Relaxed structures: Fm-3m TiN(100) on Fd-3m Si(110)

9 cells of TiN(100) on 4 of Si(110), with [01-2] along [1-1-1]; the film is strained by +4.8% and −1.2% in the plane and −0.5% along its normal. The learned potential PET-MAD placed the film on the substrate, for up to three pairs of terminations. DFT then relaxed up to 6 Å on each side of the interface, with the rest of the substrate held and the rest of the film rigid, and the same atoms of each slab alone.

The interface (8 H, 54 N, 96 Si and 54 Ti atoms), relaxed in r2SCAN+rVV10:
212
Lattice="7.6806 5.431 0 -7.6806 5.431 0 0 0 50.4" pbc="T T F"
H 0.008 2.223 7.491
H -5.749 4.58 7.491
H -1.909 4.58 7.491
H 1.932 4.58 7.491
H 5.772 4.58 7.491
H -3.832 7.654 7.491
H 0.008 7.654 7.491
H 3.848 7.654 7.491
Si 0.008 1.355 8.708
Si -5.753 5.451 8.707
Si -1.913 5.451 8.707
Si 1.927 5.451 8.707
Si 5.768 5.451 8.707
Si -3.832 6.786 8.708
Si 0.008 6.786 8.708
Si 3.849 6.786 8.708
Si -3.834 2.723 10.607
Si 0.006 2.723 10.607
Si 3.846 2.723 10.607
Si -5.754 4.077 10.606
Si -1.914 4.077 10.606
Si 1.927 4.077 10.606
Si 5.767 4.077 10.606
Si 0.006 8.154 10.607
Si 0.004 1.359 12.52
Si -5.758 5.435 12.521
Si -1.918 5.435 12.521
Si 1.922 5.435 12.521
Si 5.763 5.435 12.521
Si -3.836 6.79 12.52
Si 0.004 6.79 12.52
Si 3.844 6.79 12.52
Si -3.84 2.716 14.434
Si 0 2.716 14.434
Si 3.84 2.715 14.434
Si -5.76 4.073 14.434
Si -1.92 4.073 14.434
Si 1.92 4.073 14.434
Si 5.76 4.073 14.434
Si 0 8.146 14.434
Si 0 1.358 16.354
Si -5.76 5.431 16.354
Si -1.92 5.431 16.354
Si 1.92 5.431 16.354
Si 5.76 5.431 16.354
Si -3.84 6.789 16.354
Si 0 6.789 16.354
Si 3.84 6.789 16.354
Si -3.84 2.715 18.274
Si 0 2.716 18.274
Si 3.84 2.716 18.274
Si -5.76 4.073 18.274
Si -1.92 4.073 18.274
Si 1.92 4.073 18.274
Si 5.76 4.073 18.274
Si 0 8.146 18.274
Si 0 1.358 20.195
Si -5.76 5.431 20.195
Si -1.92 5.431 20.195
Si 1.92 5.431 20.195
Si 5.76 5.431 20.195
Si -3.84 6.789 20.195
Si 0 6.789 20.195
Si 3.84 6.789 20.195
Si -3.84 2.715 22.115
Si 0 2.716 22.115
Si 3.84 2.715 22.115
Si -5.76 4.073 22.115
Si -1.92 4.073 22.115
Si 1.92 4.073 22.115
Si 5.76 4.073 22.115
Si 0 8.146 22.115
Si 0 1.358 24.035
Si -5.76 5.431 24.035
Si -1.92 5.431 24.035
Si 1.92 5.431 24.035
Si 5.76 5.431 24.035
Si -3.84 6.789 24.035
Si 0 6.789 24.035
Si 3.84 6.789 24.035
Si -1.929 4.059 25.949
Si 0.006 8.159 25.95
Si -0.009 2.705 25.972
Si 3.843 2.727 25.96
Si -5.755 4.08 25.961
Si 1.913 4.06 25.959
Si 5.767 4.081 25.971
Si 3.833 8.138 25.961
Si -1.923 5.448 27.838
Si -0.002 6.769 27.838
Si 0.009 1.351 27.922
Si -5.762 5.437 27.893
Si 1.909 5.435 27.867
Si 5.746 5.434 27.922
Si -3.834 6.782 27.868
Si 3.837 6.779 27.892
Si -3.821 2.758 29.742
Si 0.004 2.888 29.692
Si -1.934 9.326 29.69
Si 1.894 9.456 29.741
Si -1.935 4.174 29.794
Si 0.006 8.041 29.796
Si 2.002 4.181 29.867
Si -3.934 8.036 29.867
Ti 0.726 3.066 32.333
Ti 5.014 3.713 32.334
Ti -1.854 4.921 32.344
Ti 2.407 5.459 32.315
Ti -4.347 6.751 32.314
Ti -0.087 7.288 32.344
N 1.186 0.976 32.367
N -1.45 2.759 32.441
Ti -6.098 4.376 32.362
N -3.952 4.637 32.424
N 0.266 5.219 32.402
N 4.553 5.802 32.367
Ti 6.71 6.105 32.419
N -2.206 6.99 32.402
N 2.013 7.573 32.423
Ti 4.156 7.833 32.362
N -0.49 9.451 32.44
N 2.869 3.389 32.493
N 0.722 3.081 34.429
N 5.018 3.697 34.429
N 2.433 5.492 34.432
N 6.71 6.105 34.419
N -4.374 6.718 34.431
N 4.144 7.91 34.449
N 1.596 9.731 34.448
Ti 1.2 0.981 34.47
Ti -1.405 2.818 34.457
Ti 2.87 3.389 34.462
Ti -3.96 4.598 34.459
N -1.826 4.894 34.451
Ti 0.314 5.219 34.467
Ti 4.539 5.798 34.471
Ti -2.254 6.99 34.467
N -0.115 7.316 34.451
Ti 2.018 7.611 34.459
Ti -0.536 9.392 34.457
Ti 6.71 6.105 36.543
N 1.161 0.977 36.588
N -1.4 2.783 36.586
Ti 0.737 3.084 36.555
N 2.87 3.389 36.593
Ti 5.003 3.694 36.555
N -3.957 4.597 36.589
Ti -1.826 4.892 36.564
N 0.309 5.196 36.59
Ti 2.441 5.498 36.561
N 4.579 5.801 36.588
Ti -4.382 6.711 36.561
N -2.25 7.013 36.59
Ti -0.115 7.317 36.564
N 2.016 7.613 36.589
Ti 4.146 7.91 36.558
N -0.541 9.426 36.586
Ti 1.594 9.73 36.558
Ti 1.162 0.976 38.681
Ti -1.398 2.787 38.681
N 0.738 3.087 38.657
Ti 2.869 3.39 38.681
N 5.005 3.69 38.657
Ti -3.958 4.597 38.681
N -1.822 4.897 38.657
Ti 0.309 5.2 38.681
N 2.445 5.5 38.657
Ti 4.576 5.804 38.681
N 6.712 6.104 38.657
N -4.382 6.707 38.657
Ti -2.252 7.011 38.681
N -0.115 7.311 38.657
Ti 2.016 7.614 38.681
N 4.152 7.914 38.657
Ti -0.545 9.425 38.681
N 1.592 9.724 38.657
N 1.165 0.974 40.771
N -1.395 2.784 40.771
Ti 0.736 3.086 40.753
N 2.872 3.387 40.771
Ti 5.003 3.69 40.753
N -3.955 4.594 40.771
Ti -1.824 4.897 40.753
N 0.312 5.198 40.771
Ti 2.443 5.5 40.753
N 4.579 5.801 40.771
Ti 6.71 6.104 40.753
Ti -4.384 6.707 40.753
N -2.249 7.008 40.771
Ti -0.117 7.311 40.753
N 2.018 7.611 40.771
Ti 4.15 7.914 40.753
N -0.542 9.422 40.771
Ti 1.59 9.724 40.753
Ti 1.165 0.974 42.735
Ti -1.395 2.784 42.735
Ti 2.872 3.387 42.735
Ti -3.956 4.594 42.735
Ti 0.311 5.198 42.735
Ti 4.579 5.801 42.735
Ti -2.249 7.008 42.735
Ti 2.018 7.612 42.735
Ti -0.542 9.422 42.735
N 0.739 3.087 42.896
N 5.006 3.691 42.896
N -1.821 4.897 42.896
N 2.446 5.501 42.896
N 6.713 6.104 42.896
N -4.381 6.708 42.896
N -0.114 7.311 42.896
N 4.153 7.915 42.896
N 1.592 9.725 42.896

The strained slab of Fm-3m TiN(100) alone (54 N and 54 Ti atoms), relaxed in r2SCAN+rVV10:
108
Lattice="7.6806 5.431 0 -7.6806 5.431 0 0 0 24" pbc="T T F"
N 1.163 0.976 6.719
N -1.397 2.787 6.719
N 2.87 3.39 6.719
N -3.957 4.597 6.719
N 0.31 5.2 6.719
N 4.577 5.804 6.719
N -2.251 7.011 6.719
N 2.017 7.614 6.719
N -0.544 9.425 6.719
Ti 0.736 3.088 6.878
Ti 5.003 3.692 6.878
Ti -1.824 4.898 6.878
Ti 2.443 5.502 6.878
Ti 6.71 6.105 6.878
Ti -4.384 6.709 6.878
Ti -0.118 7.312 6.878
Ti 4.15 7.915 6.878
Ti 1.59 9.726 6.878
N 0.736 3.088 8.84
N 5.003 3.692 8.84
N -1.824 4.898 8.84
N 2.443 5.502 8.84
N 6.71 6.105 8.84
N -4.384 6.709 8.84
N -0.117 7.312 8.84
N 4.15 7.916 8.84
N 1.59 9.726 8.84
Ti 1.163 0.976 8.879
Ti -1.397 2.787 8.879
Ti 2.87 3.39 8.879
Ti -3.957 4.597 8.879
Ti 0.31 5.2 8.879
Ti 4.577 5.804 8.879
Ti -2.25 7.01 8.879
Ti 2.017 7.614 8.879
Ti -0.543 9.424 8.879
Ti 0.736 3.088 10.935
Ti 5.004 3.692 10.935
Ti -1.824 4.898 10.935
Ti 2.444 5.501 10.935
Ti 6.711 6.105 10.935
Ti -4.383 6.709 10.935
Ti -0.116 7.312 10.935
Ti 4.15 7.915 10.935
Ti 1.59 9.726 10.935
N 1.164 0.976 10.978
N -1.397 2.786 10.978
N 2.87 3.389 10.978
N -3.957 4.596 10.978
N 0.31 5.2 10.978
N 4.577 5.803 10.978
N -2.25 7.01 10.978
N 2.017 7.613 10.978
N -0.543 9.424 10.978
N 0.738 3.087 13.037
N 5.005 3.691 13.037
N -1.822 4.898 13.037
N 2.445 5.501 13.037
N 6.712 6.105 13.037
N -4.382 6.708 13.037
N -0.115 7.311 13.037
N 4.152 7.915 13.037
N 1.592 9.725 13.037
Ti 1.162 0.977 13.061
Ti -1.398 2.788 13.061
Ti 2.869 3.391 13.061
Ti -3.958 4.598 13.061
Ti 0.309 5.201 13.061
Ti 4.576 5.805 13.061
Ti -2.251 7.012 13.061
Ti 2.016 7.615 13.061
Ti -0.544 9.425 13.061
Ti 0.737 3.087 15.133
Ti 5.004 3.691 15.133
Ti -1.824 4.898 15.133
Ti 2.443 5.501 15.133
Ti 6.71 6.104 15.133
Ti -4.384 6.708 15.133
Ti -0.117 7.311 15.133
Ti 4.15 7.915 15.133
Ti 1.59 9.725 15.133
N 1.165 0.974 15.151
N -1.395 2.785 15.151
N 2.872 3.388 15.151
N -3.955 4.595 15.151
N 0.312 5.199 15.151
N 4.579 5.802 15.151
N -2.248 7.009 15.151
N 2.018 7.612 15.151
N -0.542 9.423 15.151
Ti 1.165 0.975 17.115
Ti -1.395 2.785 17.115
Ti 2.872 3.388 17.115
Ti -3.955 4.595 17.115
Ti 0.312 5.199 17.115
Ti 4.579 5.802 17.115
Ti -2.248 7.009 17.115
Ti 2.018 7.612 17.115
Ti -0.542 9.423 17.115
N 0.739 3.088 17.276
N 5.006 3.691 17.276
N -1.821 4.898 17.276
N 2.446 5.502 17.276
N 6.713 6.105 17.276
N -4.381 6.709 17.276
N -0.114 7.312 17.276
N 4.153 7.915 17.276
N 1.593 9.726 17.276
